Relaxed structures: Rh3Si on amorphous HfO2

The learned potential PET-MAD made the oxide and the electrode by melting and quenching. DFT then relaxed the atoms toward forces of 0.1 eV/Å.

A periodic stack of oxide and electrode (Hf42O84Rh66Si22), relaxed in r2SCAN:
214
Lattice="10.5 0 0 0 10.5 0 0 0 26.3428" pbc="T T T"
Hf 5.936 4.105 0.03
Hf 2.143 4.926 0.134
Hf 1.007 1.486 0.265
O 7.816 5.375 0.53
Hf 7.729 1.202 0.567
Hf 10.397 8.671 0.645
O 9.549 2.259 0.774
O 5.886 2.257 1.059
O 0.014 4.918 1.213
O 8.985 10.06 1.198
O 1.215 10.166 1.192
O 1.48 7.752 1.646
O 6.844 7.498 1.659
O 6.609 10.325 1.741
O 3.941 9.686 1.799
O 5.606 4.877 1.938
O 2.417 5.422 1.992
O 1.264 2.435 2.094
O 9.541 7.556 2.111
O 7.81 3.51 2.406
Hf 9.851 3.399 2.618
Hf 7.422 5.657 2.591
Hf 8.007 8.883 2.687
Hf 0.796 6.218 2.88
Hf 2.253 9.206 2.878
O 4.06 1.626 2.998
Hf 5.601 3.118 2.973
Hf 5.271 10.492 3.232
O 9.346 5.261 3.514
Hf 2.344 2.484 3.748
O 1.553 0.348 3.806
O 6.469 1.62 4.016
O 1.084 4.204 3.976
O 9.381 2.095 4.054
O 7.683 7.056 4.106
O 4.015 3.761 4.23
O 6.67 9.406 4.244
O 9.234 9.654 4.18
O 1.414 7.8 4.254
O 3.948 9.256 4.277
O 6.707 4.488 4.56
Hf 10.438 0.644 4.98
Hf 7.65 2.576 5.41
Hf 8.675 5.898 5.434
O 1.315 2.189 5.514
O 0.232 6.025 5.757
Hf 4.805 4.466 5.927
Hf 7.909 9.443 5.864
O 9.162 3.896 5.989
O 4.92 6.483 6.009
Hf 4.442 8.394 6.031
O 8.391 0.848 6.114
Hf 0.915 4.109 6.163
O 9.013 7.766 6.286
O 5.902 2.837 6.422
Hf 0.788 7.963 6.394
O 0.102 9.85 6.493
O 2.872 4.424 6.617
O 2.632 8.704 6.737
O 6.076 9.272 6.739
Rh 8.597 4.045 8.046
Rh 5.191 6.281 8.249
Rh 8.688 6.937 8.185
Rh 0.213 0.367 8.415
Rh 6.111 3.066 8.478
Rh 3.326 3.143 8.616
Rh 0.543 3.171 8.624
Rh 2.191 5.6 8.571
Rh 2.878 9.817 8.75
Si 8.884 1.8 8.815
Rh 5.445 9.031 8.761
Si 4.447 1.119 8.997
Si 10.393 5.626 9.035
Si 3.359 7.504 9.312
Rh 0.727 7.967 9.28
Rh 6.855 0.57 9.384
Rh 8.963 9.379 9.575
Si 7.005 7.579 9.656
Si 4.943 4.532 9.837
Rh 7.227 5.231 9.929
Si 1.776 3.901 10.38
Si 1.187 10.221 10.404
Rh 7.665 2.681 10.723
Rh 2.478 1.611 10.766
Rh 10.264 1.712 10.898
Rh 9.765 4.34 10.874
Rh 5.027 6.834 10.891
Rh 9.107 7.013 10.87
Rh 5.009 2.381 11.026
Rh 4.505 10.256 11.018
Si 8.393 0.415 11.185
Rh 1.273 6.081 11.221
Rh 2.576 8.437 11.348
Rh 6.913 9.046 11.499
Rh 3.521 4.64 11.701
Rh 10.456 9.079 12.011
Si 8.082 5.351 12.203
Rh 6.061 4.35 12.483
Rh 1.232 3.402 12.648
Si 6.721 1.844 12.715
Si 4.812 8.565 12.671
Si 8.484 8.015 13.021
Rh 1.083 0.728 13.116
Rh 3.571 1.709 13.129
Rh 8.846 3.004 13.092
Rh 3.564 6.635 13.312
Rh 6.435 6.922 13.287
Si 1.418 7.628 13.332
Rh 8.493 0.157 13.439
Rh 10.087 6.037 13.359
Rh 5.654 0.059 13.782
Rh 3.06 9.641 13.837
Si 3.525 3.95 13.999
Rh 5.609 2.787 14.556
Rh 7.731 4.975 14.599
Si 10.152 1.65 14.661
Rh 10.099 8.483 14.689
Rh 1.877 5.341 14.907
Rh 10.207 4.073 15.146
Rh 5.191 5.396 15.074
Rh 7.374 8.649 15.13
Rh 1.923 2.512 15.209
Rh 4.781 8.023 15.272
Rh 7.963 2.508 15.609
Rh 2.038 7.88 15.655
Rh 4.094 1.018 15.797
Si 6.689 0.294 15.889
Rh 1.413 10.479 15.864
Rh 9.037 0.09 16.108
Rh 8.985 6.465 16.349
Si 6.574 6.859 16.52
Rh 3.9 3.634 16.57
Si 3.654 9.503 16.749
Rh 3.344 6.059 16.96
Si 10.287 8.631 17.02
Rh 10.398 2.065 17.136
Si 5.759 2.38 17.148
Si 9.235 4.111 17.245
Rh 6.962 4.523 17.246
Rh 1.32 4.243 17.356
Rh 2.374 1.764 17.734
Rh 0.899 6.737 17.73
Rh 7.864 8.62 17.713
Rh 4.869 7.892 17.917
Rh 5.674 0.112 17.97
Rh 7.864 1.862 18.115
Rh 1.866 9.27 18.196
Rh 9.884 10.442 18.481
O 6.775 5.479 19.053
O 0.146 6.612 19.699
O 3.069 2.065 19.802
Hf 6.778 7.266 19.888
O 4.812 7.483 20.05
O 8.432 8.499 19.965
O 6.25 10.106 20.038
O 7.315 1.953 20.197
O 9.144 4.151 20.248
Hf 1.765 0.547 20.325
Hf 7.185 4.027 20.409
O 1.8 8.83 20.373
O 10.184 10.424 20.54
O 5.149 3.429 20.635
Hf 0.379 4.847 20.583
Hf 10.349 8.311 20.678
O 3.714 10.373 20.72
Hf 5.243 1.285 20.794
Hf 8.076 0.094 20.947
O 2.417 5.247 21.197
O 1.056 2.797 21.309
Hf 3.221 3.413 21.301
Hf 3.67 8.487 21.263
O 7.029 6.081 21.479
O 1.561 0.36 22.399
O 6.51 0.909 22.43
O 9.054 1.341 22.428
O 4.02 1.931 22.446
O 7.332 3.792 22.436
O 0.174 5.812 22.374
O 7.912 9.275 22.44
O 10.453 8.438 22.694
O 2.541 7.768 22.898
O 4.8 8.998 22.858
Hf 0.296 1.925 23.039
O 4.433 5.974 22.967
Hf 2.113 5.692 23.236
Hf 6.409 5.468 23.297
O 2.536 3.715 23.425
Hf 7.635 2.296 23.714
Hf 6.529 9.697 23.757
O 6.559 7.512 23.889
Hf 1.441 9.416 23.851
O 9.556 3.115 24.087
Hf 9.756 7.013 24.05
O 5.695 3.513 24.272
Hf 3.963 2.465 24.448
O 8.258 5.638 24.421
Hf 4.349 7.509 24.372
O 0.531 0.607 24.735
O 5.151 0.799 24.765
O 0.404 5.602 24.921
O 7.694 0.519 25.027
O 3.095 9.154 25.047
O 2.871 6.261 25.115
O 0.63 8.164 25.151
O 5.558 5.919 25.429
O 8.783 8.041 25.582
O 7.652 3.061 25.699
O 5.599 8.776 25.676
O 1.056 3.331 25.788
Hf 9.483 4.242 25.793
O 2.938 1.325 25.918
Hf 7.073 7.159 26.02
O 3.852 3.831 26.119
Hf 4.215 10.255 26.214

A periodic stack of oxide and electrode (Hf42O84Rh66Si22), relaxed in r2SCAN:
214
Lattice="10.5 0 0 0 10.5 0 0 0 26.3872" pbc="T T T"
Hf 3.179 2.582 -0.002
O 3.709 4.606 0.008
O 8.732 4.111 0.429
O 1.809 6.625 0.408
Hf 5.635 0.556 0.588
Hf 6.758 3.556 0.565
O 1.631 9.229 0.773
O 4.349 6.861 0.927
Hf 6.172 7.649 0.893
O 4.514 9.316 0.879
O 7.14 9.582 1.023
O 4.963 2.544 1.144
O 9.74 8.896 1.181
Hf 0.174 4.09 1.413
O 10.059 6.019 1.369
O 2.437 1.32 1.474
Hf 0.464 0.226 1.63
O 7.724 6.901 1.878
O 2.153 3.961 2.023
Hf 0.722 7.57 1.974
O 5.952 4.892 2.079
Hf 3.954 5.116 2.086
O 0.075 2.3 2.29
O 5.603 0.575 2.622
O 7.364 2.859 2.595
O 9.095 0.335 2.68
Hf 8.221 8.96 2.735
O 2.551 8.279 2.908
O 5.881 8.426 3.083
Hf 4.168 9.626 3.108
Hf 2.359 2.222 3.355
Hf 7.554 5.246 3.4
O 1.286 0.314 3.609
O 4.004 3.533 3.64
O 1.201 6.144 3.6
O 9.846 8.054 3.563
Hf 8.968 2.077 3.695
O 9.414 4.27 3.671
Hf 5.704 2.301 3.799
O 4.037 6.108 3.815
O 3.846 0.978 4.283
O 6.329 4.316 4.623
O 7.639 6.834 4.579
O 7.842 9.448 4.61
O 1.235 2.968 4.779
Hf 2.611 7.339 4.755
O 7.228 1.653 4.908
O 4.057 8.782 4.944
Hf 0.639 4.843 5.016
Hf 6.09 8.209 5.294
O 9.626 1.238 5.395
O 1.061 8.43 5.45
Hf 4.512 4.794 5.489
Hf 0.754 10.462 5.534
Hf 9.322 7.802 5.566
O 2.455 5.489 5.83
O 4.685 2.8 6.035
O 9.914 5.959 6.074
O 5.28 6.55 6.091
O 5.777 10.234 6.182
Hf 7.881 0.21 6.307
O 9.691 9.605 6.542
Hf 4.149 0.979 6.605
O 2.198 0.597 6.668
O 7.583 8.401 6.681
Rh 4.51 3.57 8.148
Rh 2.43 5.552 8.101
Rh 10.041 5.471 8.216
Rh 5.528 6.217 8.163
Rh 3.439 8.075 8.34
Rh 1.435 2.82 8.415
Rh 10.124 9.132 8.528
Rh 5.429 10.217 8.482
Rh 7.422 8.487 8.714
Rh 2.073 10.196 8.732
Rh 8.024 0.995 8.836
Si 7.892 6.156 8.81
Rh 7.381 3.858 8.851
Si 1.202 7.444 8.929
Si 9.621 3.006 8.993
Si 5.895 2.028 9.197
Rh 3.633 1.48 9.719
Si 5.319 8.015 9.777
Rh 0.068 0.951 9.898
Si 2.721 3.938 9.911
Rh 3.787 6.186 10.318
Rh 9.38 7.304 10.37
Si 8.785 9.836 10.356
Rh 1.115 5.829 10.581
Rh 9.105 4.73 10.654
Rh 6.455 5.977 10.671
Rh 3.626 9.329 10.749
Rh 4.869 3.803 10.829
Rh 5.891 0.392 10.933
Rh 1.002 8.957 10.861
Rh 0.751 3.117 11.036
Rh 7.471 2.643 11.178
Rh 7.045 8.534 11.335
Rh 2.192 0.902 11.919
Rh 9.225 0.925 12.215
Si 6.79 4.474 12.447
Rh 4.863 7.551 12.442
Rh 9.395 8.853 12.504
Rh 2.589 6.208 12.632
Rh 2.858 3.366 12.661
Si 4.441 10.426 12.711
Rh 10.446 6.468 12.84
Rh 7.913 6.583 12.787
Rh 5.516 2.228 12.913
Rh 9.083 4.109 13.181
Rh 2.593 8.858 13.242
Si 0.656 10.268 13.229
Rh 6.949 10.332 13.28
Rh 4.731 4.926 13.42
Si 1.025 4.543 13.479
Rh 0.501 2.215 13.558
Si 7.894 2.073 13.757
Rh 3.443 1.145 14.439
Rh 6.196 6.747 14.731
Si 3.806 7.132 14.655
Rh 8.172 8.402 14.724
Rh 6.908 3.993 14.836
Rh 0.213 8.598 14.822
Rh 5.036 9.262 14.768
Si 4.499 3.143 15.041
Rh 8.92 0.446 15.187
Rh 1.541 6.348 15.172
Rh 8.858 5.903 15.272
Rh 6.178 1.334 15.373
Rh 1.921 3.584 15.431
Rh 1.147 0.623 15.496
Rh 9.442 3.162 15.714
Rh 4.18 5.221 16.216
Rh 2.573 8.733 16.171
Si 6.902 9.6 16.274
Si 3.968 0.025 16.589
Si 0.122 5.108 16.68
Si 6.539 5.706 16.813
Si 7.9 1.826 17.017
Si 0.232 9.513 17.011
Rh 3.717 2.292 17.094
Rh 5.155 7.729 17.064
Si 0.963 2.293 17.153
Rh 6.097 3.387 17.286
Si 2.859 6.747 17.32
Rh 8.021 7.565 17.258
Rh 0.607 7.201 17.723
Rh 8.519 4.927 17.79
Rh 8.619 10.165 17.807
Rh 5.885 0.519 17.861
Rh 1.948 0.359 18.029
Rh 1.938 4.437 17.974
Rh 9.608 2.584 18.417
O 7.826 8.578 19.389
O 7.746 4.999 19.704
O 2.849 1.07 19.779
O 0.126 7.439 19.774
O 5.766 0.154 19.948
Hf 1.596 2.624 20.03
Hf 8.634 6.838 20.152
O 2.112 4.589 20.408
O 10.197 2.531 20.537
O 4.886 3.332 20.814
Hf 4.459 1.268 20.936
Hf 7.321 9.811 20.919
Hf 1.364 6.513 21.082
O 9.271 0.077 21.261
Hf 6.584 4.556 21.262
O 9.937 5.787 21.427
O 7.091 6.427 21.672
O 3.42 6.635 21.671
O 8.67 8.248 21.841
O 2.577 2.381 21.932
O 7.099 1.229 22.045
O 3.593 9.989 22.007
Hf 9.035 1.933 22.076
Hf 3.346 4.271 22.149
O 6.067 8.857 22.232
O 8.06 3.753 22.32
O 1.251 8.093 22.324
Hf 10.295 9.348 22.55
O 5.199 4.877 22.807
Hf 4.1 8.138 22.836
O 4.779 1.549 22.988
O 1.424 5.281 22.966
Hf 9.717 4.981 23.166
O 0.782 0.476 23.29
O 10.32 3.102 23.332
Hf 7.394 7.703 23.44
Hf 3.106 0.616 23.659
O 8.689 1.242 24.106
Hf 6.479 1.568 24.101
O 8.155 5.923 24.075
O 5.541 7.219 24.126
O 3.25 3.932 24.199
O 9.204 8.973 24.188
O 3.331 9.261 24.486
O 3.248 6.72 24.612
Hf 0.17 1.796 24.778
Hf 5.04 5.267 24.759
O 6.56 10.191 24.86
O 6.136 3.452 24.959
Hf 1.883 5.325 25.035
O 10.377 5.751 25.017
O 2.046 1.375 25.204
O 4.461 1.233 25.414
O 7.65 7.887 25.725
Hf 8.391 9.986 25.753
O 1.022 3.508 26.035
Hf 8.664 6.12 26.148
O 6.56 5.632 26.191
Hf 3.069 8.178 26.25
O 9.971 0.753 26.337
O 7.245 1.588 26.341

A periodic stack of oxide and electrode (Hf42O84Rh66Si22), relaxed in r2SCAN:
214
Lattice="10.5 0 0 0 10.5 0 0 0 26.1054" pbc="T T T"
O 2.906 7.917 0.131
Hf 4.993 5.706 0.246
O 7.082 5.609 0.531
Hf 1.185 1.134 0.575
Hf 7.948 3.794 0.57
O 9.313 7.419 0.725
O 7.406 9.268 0.724
O 9.373 0.913 0.79
Hf 3.976 2.877 0.871
Hf 1.106 7.33 0.959
O 5.489 1.31 1.07
O 1.87 3.073 1.298
O 5.35 7.42 1.328
O 0.427 9.304 1.374
O 2.692 0.077 1.453
O 1.085 5.5 1.631
Hf 7.371 7.374 1.617
Hf 4.028 9.142 1.575
O 4.527 4.688 1.921
O 9.523 3.492 2.19
O 7.289 2.827 2.329
O 0.687 1.244 2.618
Hf 9.165 1.397 2.753
O 2.608 8.157 2.781
O 4.067 2.47 2.914
O 7.481 0.319 3.001
Hf 0.937 3.928 3.044
O 7.264 5.769 3.12
Hf 5.849 1.519 3.157
Hf 1.106 9.814 3.347
O 4.776 10.047 3.29
O 7.24 8.206 3.425
O 2.481 5.067 3.821
Hf 8.155 4.153 3.902
Hf 4.364 4.338 3.912
O 9.711 10.224 4.018
O 10.037 5.098 4.068
O 0.624 7.845 4.216
O 6.151 3.378 4.545
O 4.742 6.252 4.521
Hf 2.535 6.965 4.575
O 8.89 2.352 4.659
O 1.205 2.884 4.711
Hf 7.746 9.74 4.715
O 2.373 0.172 4.763
Hf 6.663 6.848 4.906
O 6.039 0.838 5.157
Hf 4.357 9.916 5.309
Hf 10.006 6.58 5.424
O 8.575 7.992 5.528
O 3.813 3.24 5.63
O 8.041 5.404 5.594
O 6.033 8.708 5.632
O 3.332 8.29 5.82
Hf 2.204 1.877 5.989
O 1.359 6.23 6.073
O 8.286 0.024 6.541
Hf 5.474 2.44 6.469
Hf 9.114 1.759 6.587
O 4.044 0.888 6.722
O 0.538 1.349 7.031
O 7.465 2.901 6.958
Rh 6.993 4.925 7.448
Rh 6.152 7.618 7.638
Rh 9.049 8.388 7.642
Rh 3.405 7.284 7.716
Si 4.839 5.559 8.015
Rh 0.91 6.537 8.095
Rh 7.048 10.213 8.328
Rh 2.752 3.355 8.531
Si 8.028 6.699 8.633
Rh 3.998 1.071 8.949
Rh 0.102 2.354 8.911
Rh 7.752 2.414 9.041
Rh 4.51 9.157 9.011
Rh 1.156 10.299 9.044
Rh 5.313 3.54 9.127
Si 0.925 4.528 9.143
Rh 9.136 4.837 9.45
Si 10.399 8.062 9.546
Rh 3.297 5.667 9.895
Rh 2.256 8.181 9.889
Rh 8.984 9.77 9.927
Si 6.077 1.085 9.978
Rh 6.174 6.003 9.958
Si 2.127 1.708 10.168
Rh 6.466 9.3 10.744
Si 4.588 7.622 10.75
Si 9.254 2.785 10.861
Rh 0.707 6.173 10.896
Rh 8.486 7.191 10.908
Rh 3.083 10.348 11.248
Rh 3.857 3.144 11.273
Rh 1.073 3.457 11.342
Rh 0.285 0.705 11.406
Rh 6.91 3.722 11.434
Rh 8.012 0.989 11.568
Rh 0.041 8.587 11.963
Rh 9.273 4.844 12.177
Rh 4.69 5.655 12.194
Rh 5.441 0.954 12.257
Si 2.4 5.135 12.3
Rh 2.777 7.679 12.45
Rh 5.303 8.206 12.92
Rh 7.863 9.065 12.93
Si 5.349 3.433 13.096
Si 9.172 7.091 13.212
Rh 2.181 1.785 13.252
Rh 9.867 2.365 13.265
Rh 7.025 5.863 13.285
Si 9.534 0.073 13.522
Si 3.872 10.116 13.467
Rh 1.598 9.756 13.556
Rh 0.874 6.199 13.731
Rh 7.265 1.964 13.906
Si 8.291 4.02 14.08
Rh 3.333 4.258 14.244
Rh 4.579 1.836 14.629
Rh 5.879 10.062 14.713
Rh 4.78 6.415 14.837
Rh 0.669 3.764 14.875
Rh 9.97 8.555 15.005
Rh 2.445 7.785 15.188
Rh 7.1 7.815 15.177
Rh 0.561 0.909 15.279
Rh 6.184 4.022 15.297
Rh 9.133 5.885 15.274
Si 2.512 2.428 15.615
Rh 8.269 0.181 15.678
Rh 3.316 10.284 15.885
Si 4.804 8.401 16.068
Rh 2.097 5.499 16.212
Si 6.42 1.756 16.253
Rh 8.706 3.254 16.297
Si 1.212 9.214 16.49
Si 6.289 5.905 16.661
Si 10.411 4.836 16.945
Si 8.55 7.707 16.95
Rh 4.273 4.748 17.138
Si 9.939 1.466 17.228
Rh 4.036 2.04 17.348
Rh 5.611 10.35 17.345
Rh 0.298 7.154 17.41
Rh 1.282 3.122 17.548
Rh 9.536 9.607 17.769
Rh 1.519 0.518 17.854
Rh 6.488 3.538 17.931
Rh 8.283 5.548 17.868
Rh 6.393 7.846 17.872
Rh 7.879 1.212 18.18
O 3.83 5.396 19.138
Hf 1.908 5.125 19.288
O 4.307 2.042 19.417
O 0.797 6.851 19.532
Hf 1.175 8.932 19.634
Hf 5.677 5.783 19.818
O 9.53 8.912 19.759
O 0.881 0.43 19.938
O 1.631 3.16 19.882
O 5.551 7.831 19.855
O 6.5 3.837 20.13
O 8.218 1.647 20.237
Hf 2.665 1.325 20.345
O 3.042 9.538 20.288
Hf 6.075 1.803 20.459
O 9.933 4.716 20.676
O 6.569 10.297 20.68
O 7.611 6.011 20.941
Hf 9.554 6.928 20.975
Hf 4.891 9.289 21.041
Hf 8.634 10.188 20.986
O 2.214 5.201 21.351
Hf 8.136 3.996 21.481
O 4.378 0.877 21.646
O 0.586 8.377 21.587
O 4.98 5.924 21.767
O 8.11 8.318 21.838
Hf 0.859 3.705 21.91
O 1.972 1.958 22.216
O 6.898 2.399 22.246
O 9.88 0.189 22.558
O 9.586 2.997 22.698
Hf 6.726 6.939 22.745
O 9.686 6.161 22.794
O 5.281 8.528 22.823
Hf 3.317 5.476 23.041
O 7.196 4.82 23.181
O 4.24 3.483 23.282
Hf 0.819 9.334 23.298
O 2.505 7.319 23.362
Hf 3.493 1.488 23.572
O 2.781 9.987 23.628
O 1.608 4.377 23.668
Hf 6.136 3.233 23.903
O 5.423 1.267 24.232
Hf 9.487 1.564 24.2
O 4.818 6.447 24.407
Hf 3.853 8.33 24.394
O 7.553 7.279 24.473
O 10.135 8.36 24.522
O 8.166 0.008 24.663
Hf 9.346 6.441 24.717
O 0.408 0.135 24.977
O 7.8 2.509 25.109
O 0.34 2.57 25.32
O 0.872 6.36 25.358
O 2.953 1.783 25.488
Hf 6.418 0.279 25.708
O 9.468 4.676 25.72
Hf 1.212 4.382 25.759
O 3.266 4.653 25.789
O 4.892 9.515 25.754
O 5.692 3.715 25.896
Hf 9.305 9.46 26.08

A periodic stack of oxide and electrode (Hf42O84Rh66Si22), relaxed in r2SCAN:
214
Lattice="10.5 0 0 0 10.5 0 0 0 26.2722" pbc="T T T"
Hf 5.177 7.064 0.041
O 0.992 0.532 0.454
O 9.414 7.891 0.531
O 1.06 5.7 0.668
O 4.311 4.044 0.836
O 3.385 1.181 0.936
O 1.476 8.377 1.007
O 5.95 1.222 1.242
O 6.592 6.058 1.187
O 9.092 5.267 1.417
O 2.059 3.598 1.536
O 3.744 6.62 1.471
O 10.29 2.567 1.583
O 3.988 9.351 1.55
O 8.845 10.029 1.668
O 7.454 3.45 1.839
Hf 7.869 1.446 2.014
Hf 1.652 1.622 2.167
Hf 0.261 4.537 2.226
Hf 10.123 8.496 2.353
Hf 3.695 4.883 2.614
Hf 4.654 0.489 2.675
Hf 2.869 8.209 2.838
Hf 7.576 5.266 2.948
O 1.533 10.065 3
O 8.754 7.121 3.124
O 1.091 7.163 3.254
O 6.553 0.459 3.46
O 3.469 2.035 3.457
O 5.423 4.737 3.576
O 1.796 4.691 3.703
O 8.791 1.471 3.784
O 9.333 4.307 3.86
O 3.627 6.661 3.949
O 4.211 9.502 4.02
O 0.902 1.892 4.108
O 9.83 9.074 4.33
O 7.122 6.221 4.814
Hf 0.901 10.294 4.966
Hf 1.795 6.348 5.073
Hf 8.736 7.462 5.132
Hf 7.622 0.391 5.191
Hf 9.622 2.748 5.174
Hf 2.554 2.828 5.34
Hf 5.144 5.815 5.439
O 2.117 8.509 5.352
O 3.199 4.909 5.728
O 2.552 0.587 5.796
O 10.415 6.534 5.822
O 9.818 0.711 5.944
O 7.642 2.317 5.943
O 7.709 9.004 5.91
Hf 3.976 9.568 6.006
O 5.673 0.477 6.073
O 0.805 3.378 6.153
O 4.683 7.632 6.233
O 3.906 2.53 6.746
O 5.857 4.496 6.695
Hf 5.873 2.579 7.032
Rh 9.735 6.532 7.846
Rh 10.088 0.5 8.022
Rh 10.319 3.467 8.008
Rh 7.994 8.897 8.011
Rh 5.872 10.42 8.124
Rh 5.075 7.565 8.325
Si 7.395 6.758 8.563
Si 8.516 2.075 8.736
Rh 3.62 1.694 8.783
Si 10.31 8.664 8.858
Si 1.256 1.733 9.125
Rh 2.14 4.253 9.096
Rh 8.031 4.512 9.186
Si 4.122 9.575 9.252
Rh 1.865 9.907 9.403
Si 3.605 6.142 9.529
Rh 4.793 4.05 9.589
Rh 6.479 2.061 9.682
Si 10.294 5.188 9.721
Rh 1.348 7.016 10.01
Rh 8.427 0.054 10.124
Rh 8.884 7.319 10.335
Rh 6.376 9.048 10.308
Rh 6.129 6.212 10.459
Rh 9.937 2.589 10.553
Si 3.109 2.895 10.816
Rh 3.968 7.94 11.023
Rh 4.264 0.57 11.134
Rh 0.021 9.375 11.12
Si 6.892 4.021 11.152
Rh 1.504 1.151 11.489
Rh 1.215 4.595 11.54
Rh 8.992 4.932 11.786
Rh 3.892 5.274 11.853
Rh 6.806 0.718 12.07
Rh 5.149 2.883 12.12
Rh 2.374 9.403 12.333
Si 6.022 7.564 12.37
Rh 8.055 8.893 12.436
Rh 9.477 0.764 12.54
Rh 0.39 7.395 12.661
Si 10.36 2.984 12.952
Rh 7.844 2.829 13.152
Rh 2.511 2.983 13.18
Rh 6.594 5.406 13.159
Si 2.187 5.976 13.243
Si 8.632 6.708 13.223
Rh 5.114 9.574 13.193
Si 3.463 0.868 13.397
Si 0.444 9.673 13.7
Rh 0.037 5.103 13.975
Rh 4.243 6.992 13.985
Rh 5.679 1.765 14.34
Rh 4.577 4.18 14.513
Rh 7.823 0.258 14.559
Rh 0.744 1.413 14.588
Rh 6.677 8.072 14.836
Rh 9.318 8.381 14.766
Rh 2.992 9.484 14.846
Rh 1.659 7.194 15.204
Rh 2.195 4.455 15.349
Rh 9.382 3.271 15.382
Rh 6.932 3.797 15.537
Rh 8.455 5.936 15.48
Si 5.821 5.977 15.542
Rh 3.191 1.79 15.606
Rh 5.295 10.188 15.763
Rh 0.689 9.562 16.165
Rh 9.476 0.905 16.645
Si 0.865 3.001 16.587
Rh 4.242 7.782 16.633
Si 7.966 9.507 16.612
Si 4.918 3.069 16.726
Rh 6.893 1.463 16.824
Rh 0.219 5.397 16.858
Si 2.719 5.948 17.065
Si 2.993 9.764 17.215
Rh 9.527 7.853 17.26
Rh 6.943 7.035 17.49
Rh 1.48 1.079 17.718
Rh 4.883 5.319 17.67
Rh 2.824 3.557 17.846
Rh 4.432 0.987 17.901
Rh 1.688 7.844 17.894
Rh 6.138 9.458 17.996
Rh 9.563 3.166 18.095
Si 8.665 5.455 18.101
Rh 6.914 3.81 18.167
O 10.477 8.15 19.241
O 8.835 5.813 19.844
O 0.935 1.311 19.874
O 3.168 3.66 19.928
O 4.835 0.848 19.96
Hf 2.909 1.705 20.072
Hf 0.762 9.795 20.115
O 9.512 3.057 20.241
O 6.514 3.294 20.203
Hf 6.979 7.176 20.186
O 6.741 9.197 20.229
Hf 3.636 5.579 20.316
O 1.806 6.13 20.5
O 4.926 7.308 20.464
O 2.754 9.918 20.586
Hf 0.008 6.832 20.845
Hf 4.665 9.324 20.832
Hf 8.069 4.187 21.052
O 9.598 10.386 21.118
Hf 5.798 1.921 21.463
O 8.612 7.873 21.461
Hf 10.048 1.819 21.761
O 7.012 5.795 21.836
O 0.869 8.432 21.758
O 7.803 1.394 21.949
O 3.785 2.073 21.994
Hf 7.835 9.768 21.989
O 4.181 5.151 22.156
O 5.766 10.475 22.176
O 1.354 0.714 22.33
O 9.782 5.776 22.423
O 0.986 3.251 22.493
O 3.967 8.917 22.729
O 8.828 3.43 22.79
O 6.255 3.202 22.954
Hf 2.087 9.454 23.018
O 6.689 8.276 23.056
Hf 8.153 6.877 23.376
Hf 2.431 2.171 23.456
Hf 5.202 4.763 23.736
O 9.809 1.379 23.924
Hf 10.387 4.388 23.861
O 7.657 10.364 24.038
Hf 5.533 9.606 24.148
Hf 7.681 2.009 24.15
O 9.271 8.322 24.334
O 2.79 0.427 24.459
O 1.364 5.69 24.456
O 3.787 3.345 24.563
O 5.594 1.069 24.711
O 6.638 6.011 24.697
O 1.47 8.679 24.738
O 9.219 5.856 24.945
O 1.265 3.117 25.11
O 4.083 5.84 25.154
O 9.084 3.443 25.302
O 6.511 3.417 25.441
O 4.167 8.656 25.364
Hf 0.368 7.196 25.596
Hf 10.264 1.834 25.851
Hf 2.525 4.649 25.922
O 6.583 8.672 25.89
Hf 8.37 9.432 25.89
O 8.342 1.12 26.128
Hf 4.943 2.314 26.184
Hf 7.795 4.859 26.204
Hf 2.632 9.766 26.253
